Relaxed structures: P42/mnm MgF2(100) on I4/mmm Ba2ZrO4(001)

4 cells of MgF2(100) on 3 of Ba2ZrO4(001), with [001] along [1-10]; the film is strained by −2.3% and −3.3% in the plane and +3.3% along its normal. The learned potential PET-MAD placed the film on the substrate, for up to three pairs of terminations. DFT then relaxed up to 6 Å on each side of the interface, with the rest of the substrate held and the rest of the film rigid, and the same atoms of each slab alone.

The interface (18 Ba, 64 F, 32 Mg, 36 O and 9 Zr atoms), relaxed in r2SCAN+rVV10:
159
Lattice="4.1816 4.1816 0 -8.3632 4.1816 0 0 0 51.2" pbc="T T F"
O -4.193 4.186 6.641
O -0.012 4.186 6.641
O 4.17 4.186 6.641
Ba -2.087 2.093 6.759
Ba 2.094 2.093 6.759
Ba -2.087 6.275 6.759
Zr -0.003 0.002 8.705
O -0.007 2.093 8.711
O -6.277 4.179 8.709
Zr -4.185 4.184 8.705
O -2.095 4.179 8.709
Zr -0.003 4.184 8.705
O 2.086 4.179 8.709
O -4.188 6.275 8.711
O -0.007 6.275 8.711
Ba -2.094 2.091 10.714
Ba 2.088 2.091 10.714
Ba -2.094 6.273 10.714
O -0.006 0.008 10.855
O -4.187 4.19 10.855
O -0.005 4.19 10.855
O -2.091 2.091 13.319
O 2.091 2.091 13.319
O -2.091 6.272 13.319
Ba 0 0 13.455
Ba -4.182 4.182 13.455
Ba 0 4.182 13.455
O -4.182 2.091 15.437
Zr -2.091 2.091 15.437
O 0 2.091 15.437
Zr 2.091 2.091 15.437
O -6.272 4.182 15.437
O -2.091 4.182 15.437
O 2.091 4.182 15.437
O -4.182 6.272 15.437
Zr -2.091 6.272 15.437
Ba 0 0 17.42
Ba -4.182 4.182 17.42
Ba 0 4.182 17.42
O -2.091 2.091 17.556
O 2.091 2.091 17.556
O -2.091 6.272 17.556
O -0.057 0.061 20.032
O -4.13 4.12 19.995
Ba 2.088 2.093 20.148
O 0.013 4.177 20.07
Ba -2.1 2.099 20.167
Ba -2.052 6.24 20.168
O -6.285 4.171 22.018
O -4.171 6.286 22.012
Zr -4.152 8.335 22.099
O 0.01 2.063 22.193
Zr -4.18 4.182 22.171
O -2.076 4.159 22.23
Zr 0.006 4.178 22.197
O 2.121 4.172 22.195
O 0.024 6.26 22.237
Ba -6.251 6.252 24.012
Ba -2.045 2.049 24.078
O -4.419 4.424 24.126
Ba -2.116 6.301 24.243
O 0.104 4.074 24.264
O -4.03 8.214 24.425
F -4.117 2.107 25.852
F -2.106 4.121 25.853
F 0.387 2 26.267
F 2.184 3.798 26.266
Mg -0.099 4.283 26.251
Mg -0.048 0.051 26.498
Mg -3.013 3.016 27.171
Mg -6.265 6.269 27.258
F -6.555 4.396 27.467
F -4.392 6.559 27.468
F -1.193 3.327 27.871
F 0.857 5.379 27.873
F -4.006 4.01 28.41
F -1.884 6.071 28.427
F -0.745 0.75 28.483
F 1.345 2.841 28.75
Mg -5.711 3.556 29.262
Mg -3.551 5.716 29.261
Mg -0.445 2.508 29.423
Mg 1.678 4.631 29.423
F -5.346 5.351 30.082
F -2.177 2.182 30.235
F -3.256 7.442 30.162
F -0.061 4.247 30.284
F -4.795 2.722 30.837
F -2.717 4.801 30.838
F 0.427 1.649 30.92
F 2.538 3.759 30.919
Mg -3.063 3.069 31.735
Mg -0.972 5.16 31.735
Mg -6.199 6.205 31.735
Mg -4.108 8.296 31.735
F -1.356 3.45 32.619
F -6.583 4.495 32.619
F 0.734 5.541 32.619
F -4.493 6.586 32.619
F -0.836 0.839 33.215
F 1.255 2.93 33.215
F -3.972 3.975 33.215
F -1.881 6.066 33.215
Mg -0.45 2.546 34.101
Mg -5.677 3.591 34.101
Mg 1.641 4.636 34.101
Mg -3.586 5.682 34.101
F -2.155 2.162 34.991
F -0.064 4.253 34.991
F -5.291 5.298 34.991
F -3.2 7.389 34.991
F 0.459 1.64 35.581
F -4.768 2.685 35.581
F 2.55 3.73 35.581
F -2.677 4.776 35.581
Mg -3.063 3.069 36.471
Mg -0.972 5.16 36.471
Mg -6.199 6.205 36.471
Mg -4.108 8.296 36.471
F -1.356 3.45 37.355
F -6.583 4.495 37.355
F 0.734 5.541 37.355
F -4.493 6.586 37.355
F -0.836 0.839 37.951
F 1.255 2.93 37.951
F -3.972 3.975 37.951
F -1.881 6.066 37.951
Mg -0.45 2.546 38.837
Mg -5.677 3.591 38.837
Mg 1.641 4.636 38.837
Mg -3.586 5.682 38.837
F -2.173 2.178 39.709
F -0.082 4.269 39.709
F -5.309 5.314 39.709
F -3.218 7.405 39.709
F 0.437 1.66 40.358
F -4.79 2.706 40.358
F 2.528 3.751 40.358
F -2.699 4.796 40.358
Mg -3.06 3.067 41.218
Mg -0.969 5.157 41.218
Mg -6.196 6.203 41.218
Mg -4.105 8.293 41.218
F -1.314 3.411 42.062
F -6.542 4.457 42.062
F 0.776 5.502 42.062
F -4.451 6.547 42.062
F -0.754 0.761 42.8
F 1.337 2.852 42.8
F -3.89 3.897 42.8
F -1.799 5.988 42.8
Mg -0.481 2.579 43.613
Mg -5.708 3.625 43.613
Mg 1.61 4.67 43.613
Mg -3.617 5.716 43.613
F -1.995 2.003 44.584
F 0.096 4.094 44.584
F -5.131 5.139 44.584
F -3.041 7.23 44.584

The strained slab of P42/mnm MgF2(100) alone (64 F and 32 Mg atoms), relaxed in r2SCAN+rVV10:
96
Lattice="4.1816 4.1816 0 -8.3632 4.1816 0 0 0 32" pbc="T T F"
F 0.622 1.478 6.72
F -4.604 2.522 6.719
F 2.713 3.568 6.72
F -2.514 4.614 6.72
Mg -3.081 3.09 7.672
Mg -0.99 5.181 7.672
Mg -6.218 6.226 7.672
Mg -4.127 8.317 7.672
F -1.262 3.362 8.485
F -6.489 4.407 8.485
F 0.828 5.453 8.485
F -4.399 6.498 8.485
F -0.774 0.782 9.226
F 1.317 2.873 9.226
F -3.911 3.918 9.225
F -1.82 6.009 9.226
Mg -0.431 2.529 10.06
Mg -5.658 3.575 10.06
Mg 1.66 4.62 10.061
Mg -3.567 5.666 10.06
F -2.16 2.167 10.927
F -0.069 4.258 10.927
F -5.296 5.303 10.927
F -3.205 7.394 10.927
F 0.454 1.643 11.58
F -4.773 2.689 11.58
F 2.545 3.734 11.58
F -2.682 4.78 11.579
Mg -3.049 3.056 12.45
Mg -0.958 5.147 12.45
Mg -6.185 6.192 12.45
Mg -4.095 8.283 12.45
F -1.343 3.437 13.334
F -6.57 4.483 13.334
F 0.748 5.528 13.334
F -4.479 6.574 13.334
F -0.822 0.826 13.93
F 1.269 2.917 13.93
F -3.958 3.962 13.93
F -1.867 6.053 13.93
Mg -0.436 2.533 14.816
Mg -5.663 3.579 14.816
Mg 1.654 4.624 14.816
Mg -3.573 5.669 14.816
F -2.141 2.149 15.706
F -0.05 4.24 15.706
F -5.277 5.285 15.706
F -3.186 7.376 15.706
F 0.473 1.627 16.296
F -4.754 2.672 16.296
F 2.563 3.718 16.296
F -2.664 4.763 16.296
Mg -3.049 3.056 17.186
Mg -0.958 5.147 17.186
Mg -6.185 6.192 17.186
Mg -4.095 8.283 17.186
F -1.343 3.437 18.07
F -6.57 4.483 18.07
F 0.748 5.528 18.07
F -4.479 6.574 18.07
F -0.822 0.826 18.666
F 1.269 2.917 18.666
F -3.958 3.962 18.666
F -1.867 6.053 18.666
Mg -0.436 2.533 19.552
Mg -5.663 3.579 19.552
Mg 1.654 4.624 19.552
Mg -3.573 5.669 19.552
F -2.159 2.165 20.424
F -0.068 4.256 20.424
F -5.295 5.301 20.424
F -3.204 7.392 20.424
F 0.451 1.648 21.073
F -4.776 2.693 21.073
F 2.542 3.738 21.073
F -2.685 4.784 21.073
Mg -3.046 3.054 21.933
Mg -0.955 5.145 21.933
Mg -6.182 6.19 21.933
Mg -4.091 8.281 21.933
F -1.301 3.398 22.778
F -6.528 4.444 22.778
F 0.79 5.489 22.778
F -4.437 6.535 22.778
F -0.74 0.749 23.515
F 1.351 2.839 23.515
F -3.876 3.885 23.515
F -1.785 5.976 23.515
Mg -0.467 2.567 24.328
Mg -5.694 3.612 24.328
Mg 1.624 4.658 24.328
Mg -3.603 5.703 24.328
F -1.981 1.991 25.299
F 0.11 4.081 25.299
F -5.118 5.127 25.299
F -3.027 7.218 25.299
